Relaxed structures from a DFT study of the aqueous equilibrium [Hf(OH)6]²⁻ + C2H4O2 ⇌ [Hf(C2H3O2)(OH)5]²⁻ + H2O; ligand, in any protonation state: acetate

They can include metastable forms and fragments. Learned potentials proposed many of the starting structures.

A dissolved species (2 C, 8 H, 1 Hf and 7 O atoms, charge -2, singlet), relaxed in B3LYP-D4 in a continuum of water:
18
pbc="F F F"
Hf 0.461 0.43 -0.977
O -0.17 0.521 1.346
C -0.617 -0.666 1.373
C -1.244 -1.221 2.622
O -0.555 -1.362 0.314
H -1.13 -2.313 2.667
H -0.817 -0.751 3.519
H -2.323 -0.991 2.596
O 1.262 1.259 -2.741
O -1.548 0.976 -1.266
O 2.229 -0.39 -0.194
O 0.272 -1.169 -2.356
O 0.986 2.379 -0.334
H 1.229 0.622 -3.468
H -1.928 1.669 -0.711
H 2.64 0.025 0.576
H -0.129 -1.947 -1.945
H 1.381 2.931 -1.02

A dissolved species (2 C, 10 H, 1 Hf and 8 O atoms, charge -2, singlet), relaxed in B3LYP-D4 in a continuum of water:
21
pbc="F F F"
Hf 0.613 -0.405 1.174
O -1.684 1.341 -1.295
C -0.8 0.586 -1.787
C -0.855 0.238 -3.26
O 0.149 0.076 -1.109
H -1.593 0.85 -3.794
H -1.128 -0.825 -3.359
H 0.139 0.364 -3.714
O 1.718 -1.625 2.501
O 1.188 -2.102 0.011
O 0.225 0.412 3.11
O 2.282 0.787 0.744
O -0.522 1.697 1.002
O -1.338 -1.203 1.149
H 0.593 -0.155 3.801
H 2.111 -2.361 2.012
H 0.919 -1.945 -0.905
H 2.202 1.516 0.116
H -1.086 1.804 1.782
H -2.018 -0.71 1.627
H -1.116 1.658 0.194

A dissolved species (2 C, 8 H, 1 Hf and 7 O atoms, charge -2, singlet), relaxed in B3LYP-D4 in a continuum of water:
18
pbc="F F F"
Hf 1.042 0.125 0.529
O -1.166 -0.89 0.674
C -1.536 -0.421 -0.443
C -2.931 -0.653 -0.956
O -0.712 0.281 -1.111
H -2.943 -0.689 -2.054
H -3.358 -1.572 -0.534
H -3.557 0.198 -0.637
O 2.972 0.537 1.265
O 1.482 -1.649 -0.508
O 0.035 1.771 1.361
O 1.877 1.323 -1.023
O 1.017 -0.891 2.374
H 3.472 1.075 0.635
H 1.487 -1.634 -1.474
H -0.27 2.473 0.771
H 1.245 1.453 -1.743
H 1.842 -0.84 2.875

A dissolved species (2 C, 8 H, 1 Hf and 7 O atoms, charge -2, singlet), relaxed in B3LYP-D4 in a continuum of water:
18
pbc="F F F"
Hf -0.583 -1.001 0.187
O 0.037 0.818 -1.291
C 0.765 1.386 -0.422
C 1.456 2.686 -0.726
O 0.872 0.849 0.724
H 2.39 2.777 -0.154
H 1.651 2.785 -1.802
H 0.788 3.509 -0.42
O -2.039 0.355 0.865
O 0.122 -1.449 2.142
O -1.603 -2.788 0.64
O -1.697 -1.317 -1.58
O 1.175 -1.834 -0.61
H -1.814 0.946 1.597
H 0.744 -0.779 2.457
H -1.373 -3.102 1.526
H -2.237 -2.118 -1.576
H 1.347 -1.723 -1.554

A dissolved species (2 C, 8 H, 1 Hf and 7 O atoms, charge -2, singlet), relaxed in B3LYP-D4 in a continuum of water:
18
pbc="F F F"
Hf 0.749 1.089 -0.556
O -0.25 -0.622 0.526
C -1.296 -1.354 0.397
C -1.49 -2.422 1.454
O -2.133 -1.222 -0.526
H -2.364 -3.051 1.239
H -1.62 -1.939 2.436
H -0.587 -3.049 1.518
O 2.218 0.957 0.955
O -0.277 2.397 0.719
O 1.576 2.624 -1.671
O 1.923 -0.333 -1.575
O -0.864 0.914 -1.857
H 2.919 0.298 0.863
H -1.466 0.196 -1.575
H 0.103 2.659 1.568
H 1.279 3.529 -1.505
H 1.578 -0.67 -2.412

A dissolved species (2 C, 8 H, 1 Hf and 7 O atoms, charge -2, singlet), relaxed in B3LYP-D4 in a continuum of water:
18
pbc="F F F"
Hf 0.185 -0.525 1.258
O -0.604 -1.072 -2.287
C -0.305 0.096 -1.955
C -0.277 1.202 -2.991
O -0.003 0.446 -0.757
H -0.587 0.84 -3.979
H 0.744 1.614 -3.054
H -0.938 2.023 -2.671
O 0.378 -1.402 3.117
O -0.244 -2.295 0.254
O 0.573 1.475 1.832
O 2.241 -0.811 0.901
O -1.876 -0.178 1.536
H 0.835 1.617 2.752
H -0.41 -1.473 3.673
H -0.419 -2.121 -0.692
H 2.853 -0.098 1.13
H -2.147 0.661 1.933

A dissolved species (2 C, 8 H, 1 Hf and 7 O atoms, charge -2, singlet), relaxed in B3LYP-D4 in a continuum of water:
18
pbc="F F F"
Hf 0.565 -0.795 0.96
O -2.437 0.823 -0.392
C -1.384 0.958 -1.053
C -1.386 1.75 -2.344
O -0.254 0.454 -0.708
H -0.655 2.571 -2.271
H -2.379 2.159 -2.566
H -1.06 1.1 -3.172
O 1.153 -1.791 2.667
O 0.19 -2.496 -0.219
O 1.049 1.106 1.742
O 2.441 -0.817 -0.015
O -1.395 -0.841 1.674
H 1.584 1.127 2.546
H 2.051 -2.144 2.732
H 0.87 -2.788 -0.841
H 3.025 -0.067 0.163
H -1.978 -0.308 1.098

A dissolved species with 12 outer waters (2 C, 32 H, 1 Hf and 19 O atoms, charge -2, singlet), relaxed in B3LYP-D4 in a continuum of water:
54
pbc="F F F"
Hf 0.776 -0.372 0.345
O -2.027 1.469 -1.039
C -1.093 1.24 -1.836
C -1.196 1.66 -3.283
O 0.005 0.659 -1.485
H -0.464 2.461 -3.472
H -2.203 2.026 -3.518
H -0.936 0.816 -3.939
O 1.225 -1.137 2.204
O 0.345 -2.178 -0.642
O 1.37 1.609 0.826
O 2.715 -0.683 -0.412
O -1.206 -0.23 1.027
H 1.909 1.712 1.624
H 2.137 -1.421 2.36
H 1.048 -2.612 -1.146
H 3.348 0.036 -0.278
H -1.736 0.295 0.392
O -1.178 -3.948 0.778
H -0.588 -3.329 0.274
H -1.577 -3.378 1.479
O -0.224 -1.69 4.416
H 0.337 -1.494 3.619
H -0.378 -0.806 4.82
O -1.838 -2.073 -2.333
H -1.042 -2.068 -1.747
H -2.378 -2.811 -1.979
O 2.107 0.915 -3.319
H 1.322 0.764 -2.747
H 2.59 0.061 -3.276
O -0.735 3.308 0.91
H -1.326 2.871 0.27
H 0.076 2.732 0.885
O 2.694 2.768 -1.25
H 2.623 2.116 -1.982
H 2.23 2.335 -0.485
O -0.663 0.926 5.349
H 0.194 1.363 5.466
H -1.004 1.257 4.475
O -2.282 -2.142 2.577
H -1.655 -2.057 3.332
H -1.983 -1.412 1.97
O 3.207 -1.622 -2.823
H 4.162 -1.763 -2.908
H 3.066 -1.33 -1.872
O 0.87 4.695 -1.981
H 1.54 4.009 -1.734
H 1.219 5.094 -2.791
O -1.717 1.607 2.961
H -1.414 2.378 2.434
H -1.527 0.854 2.341
O -3.191 -4.217 -1.03
H -3.083 -5.068 -1.48
H -2.469 -4.194 -0.346

A dissolved species with 12 outer waters (2 C, 32 H, 1 Hf and 19 O atoms, charge -2, singlet), relaxed in B3LYP-D4 in a continuum of water:
54
pbc="F F F"
Hf 0.622 -0.497 -0.475
O -2.277 1.269 -1.733
C -1.199 1.494 -2.335
C -1.144 2.494 -3.466
O -0.096 0.921 -2.028
H -0.557 3.364 -3.132
H -2.146 2.826 -3.763
H -0.618 2.056 -4.328
O 1.256 -1.718 1.057
O 0.029 -2.06 -1.741
O 1.349 1.266 0.451
O 2.456 -0.576 -1.547
O -1.303 -0.324 0.339
H 1.408 1.245 1.429
H 2.08 -2.201 0.867
H 0.538 -2.196 -2.558
H 3.029 0.206 -1.46
H -1.859 0.191 -0.285
O 3.621 2.021 -0.722
H 4.351 1.871 -0.103
H 2.795 1.786 -0.208
O -4.667 2.415 -2.375
H -5.035 1.868 -3.084
H -3.787 2.006 -2.178
O -0.343 -2.856 2.859
H 0.305 -2.486 2.194
H -1.189 -2.856 2.353
O 2.093 -1.75 -3.91
H 2.742 -2.466 -3.98
H 2.319 -1.278 -3.058
O -2.5 -2.634 1.099
H -2.181 -3.257 0.407
H -2.121 -1.762 0.807
O -2.136 0.725 2.698
H -1.586 0.267 3.37
H -1.821 0.343 1.835
O -0.027 3.525 0.151
H 0.621 4.235 0.043
H 0.515 2.682 0.199
O -1.367 -4.161 -0.956
H -0.737 -4.798 -0.591
H -0.804 -3.391 -1.277
O -0.312 -0.627 4.353
H -0.413 -0.825 5.296
H -0.337 -1.505 3.879
O 1.31 1.434 3.318
H 0.825 0.671 3.7
H 0.615 2.123 3.214
O -0.855 3.172 2.794
H -1.397 2.346 2.734
H -0.611 3.377 1.862
O 3.739 -2.643 -0.341
H 3.31 -1.896 -0.84
H 3.497 -3.439 -0.836

A dissolved species with 12 outer waters (2 C, 32 H, 1 Hf and 19 O atoms, charge -2, singlet), relaxed in B3LYP-D4 in a continuum of water:
54
pbc="F F F"
Hf -0.274 -0.284 0.753
O 0.47 1.141 -0.977
C 1.2 1.857 -0.217
C 2.078 2.931 -0.782
O 1.178 1.598 1.023
H 2.407 3.624 0.001
H 2.964 2.446 -1.226
H 1.556 3.469 -1.585
O -1.765 1.176 0.912
O 0.165 -0.262 2.84
O -1.493 -1.851 1.509
O -1.017 -1.188 -1.021
O 1.556 -1.294 0.394
H -2.017 1.339 1.838
H 0.865 0.371 3.054
H -1.538 -1.84 2.475
H -1.498 -2.01 -0.855
H 1.767 -1.448 -0.541
O -2.049 0.889 3.902
H -1.212 0.452 3.585
H -1.75 1.621 4.461
O -1.54 1.377 -4.639
H -1.732 2.324 -4.569
H -2.043 0.954 -3.892
O -4.125 0.664 -0.292
H -3.265 0.92 0.143
H -4.222 -0.277 -0.023
O -3.985 -2.021 0.541
H -3.063 -1.976 0.93
H -4.558 -2.272 1.28
O 0.998 0.906 -3.652
H 0.82 1.057 -2.693
H 0.123 1.075 -4.08
O -2.753 0.025 -2.655
H -2.05 -0.421 -2.104
H -3.359 0.375 -1.963
O 3.411 -1.519 2.304
H 2.789 -1.443 1.527
H 2.837 -1.922 2.988
O 3.417 1.251 2.701
H 3.465 0.27 2.622
H 2.681 1.491 2.102
O 1.065 -1.797 -2.663
H 1.153 -0.953 -3.15
H 0.284 -1.626 -2.074
O 0.532 -3.775 1.265
H -0.333 -3.31 1.349
H 1.079 -3.043 0.898
O 1.187 -2.574 3.823
H 0.771 -1.721 3.523
H 1 -3.176 3.074
O 2.821 2.823 -4.394
H 2.158 2.139 -4.125
H 2.84 3.441 -3.648

A dissolved species with 12 outer waters (2 C, 32 H, 1 Hf and 19 O atoms, charge -2, singlet), relaxed in B3LYP-D4 in a continuum of water:
54
pbc="F F F"
Hf 0.198 0.002 0.589
O 1.181 1.345 -1.062
C 1.818 2.078 -0.234
C 2.611 3.254 -0.714
O 1.72 1.79 0.994
H 1.905 4.075 -0.922
H 3.328 3.587 0.047
H 3.125 3.01 -1.654
O -1.227 1.562 0.59
O 0.349 0.085 2.707
O -1.046 -1.596 1.239
O -0.505 -0.794 -1.256
O 1.963 -1.14 0.421
H -1.478 1.839 1.483
H 0.909 0.819 2.997
H -0.901 -1.809 2.172
H -0.943 -1.657 -1.187
H 2.265 -1.283 -0.49
O -1.492 -3.589 -0.453
H -1.293 -2.925 0.266
H -0.646 -4.024 -0.635
O 1.449 -2.086 3.922
H 1.008 -1.294 3.514
H 1.488 -2.728 3.181
O -1.18 3.863 -0.905
H -1.176 3.044 -0.348
H -0.88 3.542 -1.776
O -3.673 1.195 -0.498
H -2.773 1.403 -0.129
H -3.911 0.4 0.022
O -2.224 0.531 -2.824
H -2.873 0.81 -2.141
H -1.567 0.009 -2.283
O 1.631 -3.589 1.519
H 0.735 -3.877 1.289
H 1.734 -2.709 1.063
O -2.221 0.499 3.647
H -1.297 0.345 3.324
H -2.784 0.075 2.972
O 3.774 -0.949 2.455
H 3.191 -0.975 1.654
H 3.185 -1.302 3.149
O -0.184 2.347 -3.225
H -0.985 1.773 -3.151
H 0.386 2.029 -2.487
O 1.357 0.511 -4.805
H 1.491 -0.166 -4.104
H 0.814 1.198 -4.364
O -3.624 -0.882 1.429
H -4.141 -1.676 1.626
H -2.686 -1.201 1.294
O 1.672 -1.346 -2.717
H 1.583 -2.264 -3.012
H 0.84 -1.16 -2.191
